Relaxed structures from a DFT study of these cases:
- tetrakis(dimethylamido)molybdenum adsorbed on a full inhibitor layer of acetic acid (bound by AcOH → C2H3O* + O* + ½ H2; 3.9 per nm²) on bare Mo(110)
- the reaction Mo(NMe2)4 → C8H23MoN4* + H* (by C-H scission; Mo(NMe2)4 = tetrakis(dimethylamido)molybdenum) at a full inhibitor layer of acetic acid (bound by AcOH → C2H3O* + O* + ½ H2; 3.9 per nm²) on bare Mo(110)
- the reaction Mo(NMe2)4 → Mo(NMe2)3* + NMe2* (Mo(NMe2)4 = tetrakis(dimethylamido)molybdenum) at a full inhibitor layer of acetic acid (bound by AcOH → C2H3O* + O* + ½ H2; 3.9 per nm²) on bare Mo(110)
- the reaction [O]* + Mo(NMe2)4 → NMe2* + [O]Mo(NMe2)3 (Mo(NMe2)4 = tetrakis(dimethylamido)molybdenum) at a full inhibitor layer of acetic acid (bound by AcOH → C2H3O* + O* + ½ H2; 3.9 per nm²) on bare Mo(110)
- tetrakis(dimethylamido)molybdenum adsorbed on a full inhibitor layer of acetic acid (bound by AcOH → C2H3O* + O* + ½ H2; 3.9 per nm²), less one molecule per cell, on bare Mo(110)
- the reaction Mo(NMe2)4 → Mo(NMe2)3* + NMe2* (Mo(NMe2)4 = tetrakis(dimethylamido)molybdenum) at a full inhibitor layer of acetic acid (bound by AcOH → C2H3O* + O* + ½ H2; 3.9 per nm²), less one molecule per cell, on bare Mo(110)

They can include metastable forms and reference structures, such as a clean host or a free molecule. Learned potentials proposed many of the starting structures, and made any amorphous part.

A slab (C14H24Mo88NO11), relaxed in r2SCAN+rVV10 with the first 44 atoms held:
138
Lattice="12.9631 0 0 -6.1003 11.8623 0 0 0 30" pbc="T T F"
Mo 6.482 0 6
Mo 9.15 0.539 6
Mo 11.819 1.078 6
Mo 1.525 1.618 6
Mo 4.194 2.157 6
Mo 6.863 2.696 6
Mo 9.532 3.235 6
Mo -0.762 3.774 6
Mo 1.906 4.314 6
Mo 4.575 4.853 6
Mo 7.244 5.392 6
Mo -3.05 5.931 6
Mo -0.381 6.47 6
Mo 2.288 7.01 6
Mo 4.957 7.549 6
Mo 7.625 8.088 6
Mo -2.669 8.627 6
Mo 0 9.166 6
Mo 2.669 9.706 6
Mo 5.338 10.245 6
Mo -4.957 10.784 6
Mo -2.288 11.323 6
Mo 0 0 8.223
Mo 2.669 0.539 8.223
Mo 5.338 1.078 8.223
Mo 8.007 1.618 8.223
Mo 10.676 2.157 8.223
Mo 0.381 2.696 8.223
Mo 3.05 3.235 8.223
Mo 5.719 3.774 8.223
Mo 8.388 4.314 8.223
Mo -1.906 4.853 8.223
Mo 0.763 5.392 8.223
Mo 3.431 5.931 8.223
Mo 6.1 6.47 8.223
Mo 8.769 7.01 8.223
Mo -1.525 7.549 8.223
Mo 1.144 8.088 8.223
Mo 3.813 8.627 8.223
Mo 6.482 9.166 8.223
Mo -3.813 9.706 8.223
Mo -1.144 10.245 8.223
Mo 1.525 10.784 8.223
Mo 4.194 11.323 8.223
Mo 6.866 2.706 10.441
Mo 4.608 4.858 10.441
Mo 9.886 5.926 10.446
Mo 2.301 6.991 10.399
Mo 0.013 9.16 10.381
Mo 5.336 10.265 10.439
Mo 0.384 11.828 10.415
Mo 9.151 0.559 10.475
Mo 11.834 1.084 10.464
Mo 1.539 1.629 10.455
Mo 4.184 2.163 10.45
Mo 9.523 3.259 10.513
Mo -0.756 3.767 10.457
Mo 1.913 4.343 10.456
Mo 7.265 5.423 10.475
Mo -0.39 6.476 10.467
Mo 4.974 7.534 10.509
Mo 7.613 8.094 10.47
Mo -2.656 8.641 10.505
Mo 2.69 9.709 10.46
Mo -4.919 10.797 10.462
Mo -2.298 11.334 10.493
Mo 0.026 0.13 12.55
Mo 3.826 8.682 12.516
Mo 5.398 1.068 12.6
Mo 3.114 3.269 12.599
Mo 5.745 3.773 12.583
Mo 0.804 5.444 12.562
Mo -1.543 7.58 12.627
Mo 1.183 8.084 12.6
Mo 1.449 10.733 12.633
Mo 7.976 1.565 12.68
Mo 10.69 2.197 12.685
Mo 0.287 2.806 12.712
Mo 8.44 4.228 12.685
Mo -1.805 4.935 12.677
Mo 8.847 7.053 12.736
Mo 6.535 9.226 12.656
Mo -3.963 9.803 12.734
Mo -1.141 10.277 12.746
Mo 4.197 11.366 12.721
Mo 2.691 0.643 12.752
Mo 3.444 5.98 12.755
Mo 5.972 6.374 12.785
O 8.686 0.017 13.85
O 4.891 9.807 13.785
O 9.126 2.72 13.891
O -0.245 4.376 13.91
O 1.836 6.617 13.882
C 4.696 2.318 14.138
O 7.127 7.632 14.09
O -0.371 8.632 14.119
O 11.543 0.553 14.182
C -0.493 1.562 14.239
O 9.454 5.466 14.156
C -2.462 6.401 14.23
C 0.65 9.578 14.242
O 3.319 2.09 14.316
C 8.134 8.586 14.275
C -2.147 11.148 14.347
O -3.516 11.132 14.361
N 4.562 6.305 14.583
H 3.789 4.35 14.958
H 5.134 8.318 15.05
H 6.061 3.569 15.297
C 5.455 2.659 15.407
C 3.999 5.279 15.475
C 4.596 7.483 15.463
C 0 1.801 15.634
H 6.165 1.863 15.641
H 0.813 2.527 15.644
C -2.001 6.535 15.651
H 3.573 7.805 15.697
C 8.368 8.802 15.743
C 1.164 9.626 15.65
H 1.955 10.37 15.744
C -1.636 11.48 15.717
H -0.573 11.699 15.725
H -1.319 7.375 15.771
H -1.471 5.618 15.929
H 3.05 5.646 15.885
H 1.565 8.639 15.907
H -3.592 9.174 15.935
H 3.901 0.456 16.135
H 0.359 0.86 16.063
H 7.656 9.54 16.126
H -0.822 2.178 16.252
H 4.777 2.792 16.253
H 4.681 5.079 16.308
H -2.856 6.65 16.32
H 8.213 7.865 16.284
H 5.079 7.209 16.41
H 0.368 9.847 16.364
H -1.815 10.612 16.365

A molecule (C6H18MoN3O, net moment 1 μB), relaxed in r2SCAN+rVV10:
29
C6H18MoN3O
O 0.801 -2.406 -0.274
Mo 0.195 -0.821 -0.064
C -0.641 -1.357 2.756
N -0.195 -0.365 1.798
C -0.205 0.978 2.338
H -1.673 -1.165 3.082
H -0.005 -1.349 3.651
H -0.597 -2.356 2.32
H 0.443 1.052 3.224
H 0.152 1.692 1.594
H -1.216 1.279 2.646
C -2.266 -1.397 -1.662
N -1.311 -0.392 -1.237
C -1.676 0.942 -1.663
H -2.362 -1.405 -2.756
H -1.943 -2.389 -1.345
H -3.264 -1.206 -1.244
H -1.755 0.999 -2.758
H -0.927 1.665 -1.337
H -2.648 1.243 -1.249
C 2.707 0.744 0.277
N 1.563 0.479 -0.579
C 1.88 0.716 -1.977
H 2.452 0.565 1.321
H 3.027 1.79 0.174
H 3.564 0.107 0.018
H 1.012 0.517 -2.604
H 2.706 0.078 -2.32
H 2.183 1.761 -2.129

A slab (C18H39Mo89N4O10), relaxed in r2SCAN+rVV10 with the first 44 atoms held:
160
Lattice="12.9631 0 0 -6.1003 11.8623 0 0 0 27.5" pbc="T T F"
Mo 6.482 0 6
Mo 9.15 0.539 6
Mo 11.819 1.078 6
Mo 1.525 1.618 6
Mo 4.194 2.157 6
Mo 6.863 2.696 6
Mo 9.532 3.235 6
Mo -0.762 3.774 6
Mo 1.906 4.314 6
Mo 4.575 4.853 6
Mo 7.244 5.392 6
Mo -3.05 5.931 6
Mo -0.381 6.47 6
Mo 2.288 7.01 6
Mo 4.957 7.549 6
Mo 7.625 8.088 6
Mo -2.669 8.627 6
Mo 0 9.166 6
Mo 2.669 9.706 6
Mo 5.338 10.245 6
Mo -4.957 10.784 6
Mo -2.288 11.323 6
Mo 0 0 8.223
Mo 2.669 0.539 8.223
Mo 5.338 1.078 8.223
Mo 8.007 1.618 8.223
Mo 10.676 2.157 8.223
Mo 0.381 2.696 8.223
Mo 3.05 3.235 8.223
Mo 5.719 3.774 8.223
Mo 8.388 4.314 8.223
Mo -1.906 4.853 8.223
Mo 0.763 5.392 8.223
Mo 3.431 5.931 8.223
Mo 6.1 6.47 8.223
Mo 8.769 7.01 8.223
Mo -1.525 7.549 8.223
Mo 1.144 8.088 8.223
Mo 3.813 8.627 8.223
Mo 6.482 9.166 8.223
Mo -3.813 9.706 8.223
Mo -1.144 10.245 8.223
Mo 1.525 10.784 8.223
Mo 4.194 11.323 8.223
Mo 6.843 2.7 10.433
Mo 9.48 3.268 10.438
Mo 1.897 4.329 10.441
Mo 4.595 4.843 10.439
Mo 7.249 5.428 10.444
Mo 9.89 5.932 10.429
Mo 0.031 9.151 10.362
Mo 0.392 11.815 10.406
Mo 9.163 0.562 10.491
Mo 11.835 1.065 10.477
Mo 1.537 1.64 10.451
Mo 4.163 2.153 10.457
Mo -0.764 3.757 10.456
Mo -0.374 6.473 10.475
Mo 2.333 7.027 10.479
Mo 4.966 7.531 10.506
Mo 7.611 8.114 10.479
Mo -2.645 8.632 10.484
Mo 2.692 9.692 10.486
Mo 5.327 10.245 10.485
Mo -4.917 10.805 10.467
Mo -2.285 11.334 10.473
Mo 5.367 1.046 12.618
Mo 7.921 1.582 12.649
Mo 0.31 2.749 12.649
Mo 3.101 3.279 12.641
Mo 5.733 3.792 12.564
Mo 0.813 5.418 12.592
Mo -1.471 7.586 12.593
Mo 1.169 8.075 12.642
Mo 6.549 9.222 12.597
Mo -1.078 10.23 12.639
Mo 1.487 10.709 12.564
Mo -0.01 0.143 12.655
Mo 10.609 2.268 12.67
Mo 8.379 4.258 12.651
Mo -1.837 4.896 12.651
Mo 3.413 5.892 12.67
Mo 6.061 6.443 12.661
Mo 8.886 7 12.692
Mo -3.863 9.776 12.682
Mo 4.185 11.27 12.719
Mo 2.601 0.63 12.777
Mo 3.901 8.768 12.948
O 8.651 0.062 13.773
O 9.021 2.763 13.868
O -0.283 4.304 13.861
O 1.875 6.657 13.984
O 4.518 6.935 14.048
C 4.639 2.324 14.117
O 7.231 7.586 14.056
O 11.599 0.134 14.235
C 11.842 1.517 14.225
O 9.468 5.426 14.169
C -2.487 6.393 14.159
C 8.19 8.602 14.204
O 3.268 2.086 14.332
O -3.324 11.091 14.327
C -1.944 11.099 14.307
H 6.322 3.317 15.051
N 3.9 9.159 15.142
H 5.783 10.163 15.157
C 5.316 2.953 15.304
H 0.963 5.168 15.446
H 5.854 8.407 15.428
H 2.131 10.282 15.449
C -1.98 6.7 15.532
H 0.682 8.644 15.474
C -0.836 1.977 15.627
H 1.623 3.542 15.639
H -1.558 7.705 15.551
C 5.284 9.305 15.618
H -0.709 3.055 15.674
H 4.717 3.78 15.68
Mo 3.257 6.895 15.741
C -4.456 8.832 15.657
H 3.613 11.181 15.736
C -1.402 11.394 15.676
H -0.325 11.563 15.659
H -1.191 5.992 15.806
H -3.436 9.186 15.777
C 3.14 10.201 15.838
H 5.848 5.583 15.857
H 0.057 1.488 16.033
H 4.188 0.398 16.112
H 5.455 2.214 16.103
C 1.523 4.525 16.113
H 7.847 9.594 16.081
H 11.271 1.692 16.249
H 8.382 7.907 16.224
H -2.782 6.634 16.271
H -1.609 10.536 16.329
N 2.831 5.079 16.408
C 0.751 8.496 16.556
H 6.792 6.831 16.67
H 5.293 9.496 16.696
C 5.932 6.161 16.776
N 1.85 7.631 16.913
H -0.188 8.06 16.913
H 3.093 9.956 16.908
H 0.947 4.392 17.041
N 4.729 6.935 17.022
H 0.84 9.483 17.03
H 3.361 3.263 17.316
C 3.372 4.338 17.534
H 6.161 5.479 17.607
H 4.385 4.633 17.778
C 1.702 7.246 18.306
C 4.863 7.67 18.265
H 5.827 8.193 18.311
H 2.738 4.483 18.421
H 4.064 8.399 18.379
H 0.758 6.703 18.457
H 2.52 6.614 18.636
H 1.667 8.134 18.955
H 4.836 6.978 19.12

A slab (C18H39Mo89N4O10), relaxed in r2SCAN+rVV10 with the first 44 atoms held:
160
Lattice="12.9631 0 0 -6.1003 11.8623 0 0 0 27.5" pbc="T T F"
Mo 6.482 0 6
Mo 9.15 0.539 6
Mo 11.819 1.078 6
Mo 1.525 1.618 6
Mo 4.194 2.157 6
Mo 6.863 2.696 6
Mo 9.532 3.235 6
Mo -0.762 3.774 6
Mo 1.906 4.314 6
Mo 4.575 4.853 6
Mo 7.244 5.392 6
Mo -3.05 5.931 6
Mo -0.381 6.47 6
Mo 2.288 7.01 6
Mo 4.957 7.549 6
Mo 7.625 8.088 6
Mo -2.669 8.627 6
Mo 0 9.166 6
Mo 2.669 9.706 6
Mo 5.338 10.245 6
Mo -4.957 10.784 6
Mo -2.288 11.323 6
Mo 0 0 8.223
Mo 2.669 0.539 8.223
Mo 5.338 1.078 8.223
Mo 8.007 1.618 8.223
Mo 10.676 2.157 8.223
Mo 0.381 2.696 8.223
Mo 3.05 3.235 8.223
Mo 5.719 3.774 8.223
Mo 8.388 4.314 8.223
Mo -1.906 4.853 8.223
Mo 0.763 5.392 8.223
Mo 3.431 5.931 8.223
Mo 6.1 6.47 8.223
Mo 8.769 7.01 8.223
Mo -1.525 7.549 8.223
Mo 1.144 8.088 8.223
Mo 3.813 8.627 8.223
Mo 6.482 9.166 8.223
Mo -3.813 9.706 8.223
Mo -1.144 10.245 8.223
Mo 1.525 10.784 8.223
Mo 4.194 11.323 8.223
Mo 1.892 4.323 10.437
Mo 9.901 5.911 10.419
Mo 2.312 7.024 10.447
Mo 0.02 9.155 10.36
Mo 5.344 10.264 10.428
Mo 0.387 11.827 10.418
Mo 9.161 0.557 10.499
Mo 11.836 1.066 10.472
Mo 1.535 1.621 10.467
Mo 4.175 2.165 10.472
Mo 6.855 2.712 10.47
Mo 9.519 3.248 10.514
Mo -0.755 3.745 10.454
Mo 4.605 4.859 10.458
Mo 7.263 5.415 10.474
Mo -0.388 6.463 10.459
Mo 4.975 7.552 10.494
Mo 7.612 8.101 10.49
Mo -2.655 8.628 10.481
Mo 2.68 9.711 10.451
Mo -4.911 10.787 10.459
Mo -2.281 11.341 10.483
Mo 12.921 0.057 12.596
Mo 3.079 3.276 12.621
Mo 5.723 3.82 12.606
Mo 0.765 5.425 12.56
Mo -1.508 7.627 12.59
Mo 1.125 8.087 12.623
Mo 3.92 8.714 12.599
Mo -1.118 10.262 12.643
Mo 1.448 10.711 12.562
Mo 5.393 1.081 12.654
Mo 7.932 1.556 12.694
Mo 10.634 2.225 12.691
Mo 0.243 2.78 12.696
Mo 8.382 4.3 12.718
Mo -1.843 4.893 12.662
Mo 3.376 5.909 12.677
Mo 8.89 6.993 12.728
Mo 6.603 9.225 12.664
Mo -3.9 9.776 12.678
Mo 4.162 11.258 12.702
Mo 2.645 0.596 12.756
Mo 6.043 6.491 12.768
O 1.817 6.624 13.822
O 4.417 7.168 13.827
O 2.556 11.83 13.814
O 9.055 2.743 13.885
O -0.257 4.36 13.911
O 11.401 0.583 14.132
C 4.6 2.374 14.136
C -0.536 1.514 14.228
O 9.55 5.433 14.211
C -2.415 6.414 14.177
C 8.052 8.266 14.229
O 3.237 2.059 14.307
O 6.693 7.914 14.267
O -3.427 11.058 14.341
C -2.053 11.058 14.323
H 6.04 3.701 15.096
C 5.208 3.024 15.355
C -1.797 6.634 15.528
H -1.145 7.513 15.514
H 0.703 9.001 15.461
C -0.097 1.727 15.643
C 8.496 8.63 15.621
H 2.459 8.782 15.559
H 0.812 2.327 15.675
H -3.412 8.89 15.656
C -1.517 11.4 15.684
H -0.435 11.528 15.677
H -1.184 5.762 15.781
H 4.457 3.6 15.9
H 1.14 4.881 15.86
H 2.837 5.37 15.859
H 5.643 2.268 16.02
H 5.237 8.854 15.956
H 7.916 9.477 16.002
H 4.099 0.441 16.069
H 0.1 0.761 16.122
H 5.603 6.346 16.052
C 1.597 9.219 16.067
H 1.724 10.311 16.08
H -0.883 2.245 16.205
H -2.562 6.768 16.296
H 8.314 7.771 16.281
H -1.771 10.581 16.368
C 2.064 4.875 16.451
H 2.357 3.828 16.609
C 4.927 8.798 17.005
C 5.301 6.406 17.104
H 4.196 9.586 17.197
N 4.351 7.491 17.288
H 4.848 5.457 17.395
N 1.479 8.688 17.417
H -0.634 8.768 17.53
H 5.811 8.982 17.63
N 1.898 5.545 17.733
H 6.204 6.562 17.71
H -0.126 4.968 17.985
Mo 2.624 7.294 18.089
C 0.256 9.106 18.078
H 0.206 10.202 18.14
C 0.831 4.95 18.522
H 1.064 3.899 18.744
H 0.214 8.701 19.091
H 0.712 5.481 19.468
N 2.755 7.503 20.013
H 2.531 9.589 19.976
H 3.152 5.473 20.369
C 2.85 8.801 20.66
C 3.225 6.434 20.88
H 3.876 9.02 20.986
H 4.269 6.586 21.188
H 2.207 8.837 21.55
H 2.617 6.385 21.794

A slab (C18H39Mo89N4O10), relaxed in r2SCAN+rVV10 with the first 44 atoms held:
160
Lattice="12.9631 0 0 -6.1003 11.8623 0 0 0 27.5" pbc="T T F"
Mo 6.482 0 6
Mo 9.15 0.539 6
Mo 11.819 1.078 6
Mo 1.525 1.618 6
Mo 4.194 2.157 6
Mo 6.863 2.696 6
Mo 9.532 3.235 6
Mo -0.762 3.774 6
Mo 1.906 4.314 6
Mo 4.575 4.853 6
Mo 7.244 5.392 6
Mo -3.05 5.931 6
Mo -0.381 6.47 6
Mo 2.288 7.01 6
Mo 4.957 7.549 6
Mo 7.625 8.088 6
Mo -2.669 8.627 6
Mo 0 9.166 6
Mo 2.669 9.706 6
Mo 5.338 10.245 6
Mo -4.957 10.784 6
Mo -2.288 11.323 6
Mo 0 0 8.223
Mo 2.669 0.539 8.223
Mo 5.338 1.078 8.223
Mo 8.007 1.618 8.223
Mo 10.676 2.157 8.223
Mo 0.381 2.696 8.223
Mo 3.05 3.235 8.223
Mo 5.719 3.774 8.223
Mo 8.388 4.314 8.223
Mo -1.906 4.853 8.223
Mo 0.763 5.392 8.223
Mo 3.431 5.931 8.223
Mo 6.1 6.47 8.223
Mo 8.769 7.01 8.223
Mo -1.525 7.549 8.223
Mo 1.144 8.088 8.223
Mo 3.813 8.627 8.223
Mo 6.482 9.166 8.223
Mo -3.813 9.706 8.223
Mo -1.144 10.245 8.223
Mo 1.525 10.784 8.223
Mo 4.194 11.323 8.223
Mo 1.891 4.322 10.437
Mo 9.901 5.912 10.42
Mo 2.311 7.023 10.449
Mo 0.021 9.154 10.362
Mo 5.343 10.263 10.426
Mo 0.389 11.824 10.416
Mo 9.162 0.557 10.497
Mo 11.839 1.068 10.471
Mo 1.536 1.621 10.467
Mo 4.175 2.164 10.471
Mo 6.854 2.711 10.468
Mo 9.52 3.25 10.513
Mo -0.754 3.748 10.456
Mo 4.604 4.858 10.458
Mo 7.263 5.414 10.473
Mo -0.389 6.464 10.461
Mo 4.975 7.55 10.494
Mo 7.612 8.101 10.489
Mo -2.656 8.628 10.484
Mo 2.68 9.708 10.452
Mo -4.91 10.787 10.458
Mo -2.282 11.34 10.483
Mo 12.924 0.06 12.594
Mo 5.396 1.072 12.646
Mo 3.081 3.273 12.622
Mo 5.722 3.815 12.603
Mo 0.762 5.427 12.565
Mo -1.509 7.625 12.596
Mo 1.129 8.084 12.628
Mo 3.915 8.714 12.605
Mo -1.114 10.256 12.647
Mo 1.453 10.708 12.564
Mo 7.932 1.558 12.689
Mo 10.634 2.234 12.688
Mo 0.243 2.785 12.7
Mo 8.378 4.302 12.715
Mo -1.846 4.898 12.668
Mo 3.37 5.901 12.674
Mo 8.877 6.999 12.732
Mo 6.604 9.223 12.656
Mo -3.898 9.778 12.682
Mo 4.17 11.27 12.685
Mo 2.647 0.59 12.757
Mo 6.039 6.494 12.773
O 1.815 6.623 13.833
O 4.416 7.15 13.818
O 2.565 11.839 13.804
O 9.054 2.745 13.882
O -0.258 4.366 13.917
O 11.408 0.589 14.134
C 4.604 2.357 14.128
C -0.529 1.522 14.226
O 9.534 5.43 14.202
C -2.442 6.424 14.182
C 8.026 8.264 14.237
O 3.241 2.046 14.302
O 6.665 7.925 14.273
C -2.046 11.042 14.331
O -3.418 11.053 14.351
H 3.873 9.561 14.987
H 5.989 3.739 15.102
C 5.228 2.978 15.354
C -1.868 6.649 15.548
C -0.081 1.732 15.64
H -1.212 7.525 15.556
C 8.451 8.651 15.629
H 1.548 9.85 15.611
H 0.791 2.386 15.672
H 3.133 5.577 15.705
H -3.459 8.917 15.679
C -1.491 11.372 15.689
H -0.414 11.535 15.654
H -1.276 5.771 15.826
H 5.753 2.222 15.948
H 4.462 3.454 15.967
H 7.861 9.502 15.986
C 4.217 9.818 16.01
H 4.521 10.872 15.98
H 4.109 0.392 16.103
H 0.185 0.771 16.095
H 0.944 6.356 16.126
H -0.888 2.189 16.224
H 5.082 9.187 16.223
H -2.661 6.788 16.286
H 8.26 7.802 16.298
H -1.694 10.531 16.365
H 2.074 11.329 16.416
C 1.915 10.254 16.568
C 3.365 5.592 16.777
H 4.425 5.827 16.895
N 3.154 9.607 16.972
H 3.178 4.587 17.181
C 1.127 6.346 17.205
H 1.145 10.107 17.329
N 2.54 6.558 17.482
H 0.798 5.373 17.596
H 0.524 7.125 17.679
Mo 3.191 8.186 18.262
H 6.899 8.78 18.547
H 5.564 9.941 18.616
N 5 7.937 18.886
H 6.387 6.354 18.996
C 5.954 9.021 19.052
H 4.714 5.918 19.381
C 5.468 6.7 19.488
H 2.287 10.751 19.479
N 2.001 8.685 19.706
H 6.179 9.204 20.112
H 1.584 6.704 20.249
C 1.833 10.049 20.18
H 0.767 10.298 20.271
H 5.689 6.826 20.557
C 1.472 7.714 20.648
H 0.404 7.892 20.828
H 2.292 10.198 21.168
H 1.983 7.764 21.619

A slab (C18H39Mo89N4O10), relaxed in r2SCAN+rVV10 with the first 44 atoms held:
160
Lattice="12.9631 0 0 -6.1003 11.8623 0 0 0 27.5" pbc="T T F"
Mo 6.482 0 6
Mo 9.15 0.539 6
Mo 11.819 1.078 6
Mo 1.525 1.618 6
Mo 4.194 2.157 6
Mo 6.863 2.696 6
Mo 9.532 3.235 6
Mo -0.762 3.774 6
Mo 1.906 4.314 6
Mo 4.575 4.853 6
Mo 7.244 5.392 6
Mo -3.05 5.931 6
Mo -0.381 6.47 6
Mo 2.288 7.01 6
Mo 4.957 7.549 6
Mo 7.625 8.088 6
Mo -2.669 8.627 6
Mo 0 9.166 6
Mo 2.669 9.706 6
Mo 5.338 10.245 6
Mo -4.957 10.784 6
Mo -2.288 11.323 6
Mo 0 0 8.223
Mo 2.669 0.539 8.223
Mo 5.338 1.078 8.223
Mo 8.007 1.618 8.223
Mo 10.676 2.157 8.223
Mo 0.381 2.696 8.223
Mo 3.05 3.235 8.223
Mo 5.719 3.774 8.223
Mo 8.388 4.314 8.223
Mo -1.906 4.853 8.223
Mo 0.763 5.392 8.223
Mo 3.431 5.931 8.223
Mo 6.1 6.47 8.223
Mo 8.769 7.01 8.223
Mo -1.525 7.549 8.223
Mo 1.144 8.088 8.223
Mo 3.813 8.627 8.223
Mo 6.482 9.166 8.223
Mo -3.813 9.706 8.223
Mo -1.144 10.245 8.223
Mo 1.525 10.784 8.223
Mo 4.194 11.323 8.223
Mo 1.891 4.323 10.436
Mo 9.901 5.911 10.42
Mo 2.312 7.024 10.448
Mo 0.02 9.155 10.36
Mo 5.344 10.263 10.428
Mo 0.387 11.827 10.418
Mo 9.16 0.557 10.499
Mo 11.837 1.066 10.472
Mo 1.535 1.62 10.466
Mo 4.176 2.165 10.471
Mo 6.854 2.712 10.471
Mo 9.52 3.248 10.514
Mo -0.754 3.745 10.455
Mo 4.605 4.858 10.459
Mo 7.264 5.415 10.474
Mo -0.388 6.463 10.459
Mo 4.976 7.551 10.495
Mo 7.612 8.101 10.49
Mo -2.655 8.629 10.481
Mo 2.68 9.71 10.45
Mo -4.91 10.787 10.459
Mo -2.282 11.342 10.483
Mo 12.921 0.056 12.595
Mo 3.075 3.275 12.619
Mo 5.725 3.821 12.607
Mo 0.764 5.424 12.561
Mo -1.51 7.628 12.59
Mo 1.125 8.086 12.623
Mo 3.919 8.713 12.598
Mo -1.118 10.263 12.644
Mo 1.448 10.711 12.562
Mo 5.392 1.08 12.653
Mo 7.933 1.555 12.694
Mo 10.634 2.225 12.691
Mo 0.242 2.779 12.698
Mo 8.383 4.3 12.719
Mo -1.844 4.895 12.661
Mo 3.375 5.908 12.678
Mo 8.891 6.993 12.729
Mo 6.604 9.225 12.663
Mo -3.9 9.776 12.677
Mo 4.162 11.257 12.702
Mo 2.644 0.599 12.757
Mo 6.044 6.49 12.766
O 1.816 6.623 13.823
O 4.417 7.167 13.826
O 2.557 11.828 13.815
O 9.056 2.742 13.884
O -0.259 4.359 13.911
O 11.403 0.58 14.134
C 4.601 2.377 14.131
C -0.533 1.509 14.229
O 9.548 5.437 14.213
C -2.411 6.413 14.179
C 8.054 8.269 14.229
O 3.239 2.063 14.308
O 6.694 7.915 14.266
O -3.427 11.059 14.34
C -2.052 11.066 14.322
H 6.035 3.727 15.073
C 5.214 3.038 15.342
C -1.791 6.624 15.53
H -1.121 7.489 15.518
H 2.404 8.821 15.55
H 0.649 9.054 15.475
C -0.087 1.713 15.644
C 8.498 8.633 15.62
H 0.829 2.304 15.673
H -3.409 8.89 15.655
C -1.52 11.415 15.682
H -0.439 11.549 15.677
H -1.197 5.74 15.784
H 4.461 3.607 15.892
H 1.126 4.847 15.851
H 2.82 5.347 15.862
H 5.18 8.874 15.905
H 5.666 2.291 16.004
H 5.562 6.365 16.035
H 7.921 9.483 16
H 4.089 0.453 16.065
H 0.102 0.744 16.119
C 1.552 9.265 16.071
H 1.689 10.355 16.082
H -0.865 2.237 16.21
H -2.556 6.772 16.296
H 8.314 7.776 16.281
H -1.77 10.595 16.367
C 2.041 4.867 16.457
H 2.337 3.828 16.656
C 4.884 8.828 16.96
C 5.263 6.44 17.087
H 4.158 9.619 17.154
N 4.31 7.523 17.26
H 4.815 5.492 17.393
N 1.449 8.732 17.421
H -0.664 8.819 17.564
H 5.778 9.015 17.57
N 1.85 5.58 17.712
H 6.168 6.607 17.688
H -0.176 5.003 17.943
Mo 2.588 7.323 18.07
C 0.236 9.154 18.098
H 0.191 10.25 18.16
C 0.77 5.01 18.501
H 1.001 3.971 18.772
H 0.207 8.751 19.112
H 0.627 5.58 19.422
N 2.735 7.51 19.996
H 2.486 9.593 20
H 3.16 5.479 20.311
C 2.83 8.798 20.662
C 3.234 6.433 20.835
H 3.862 9.024 20.966
H 4.283 6.59 21.124
H 2.209 8.811 21.568
H 2.645 6.362 21.76
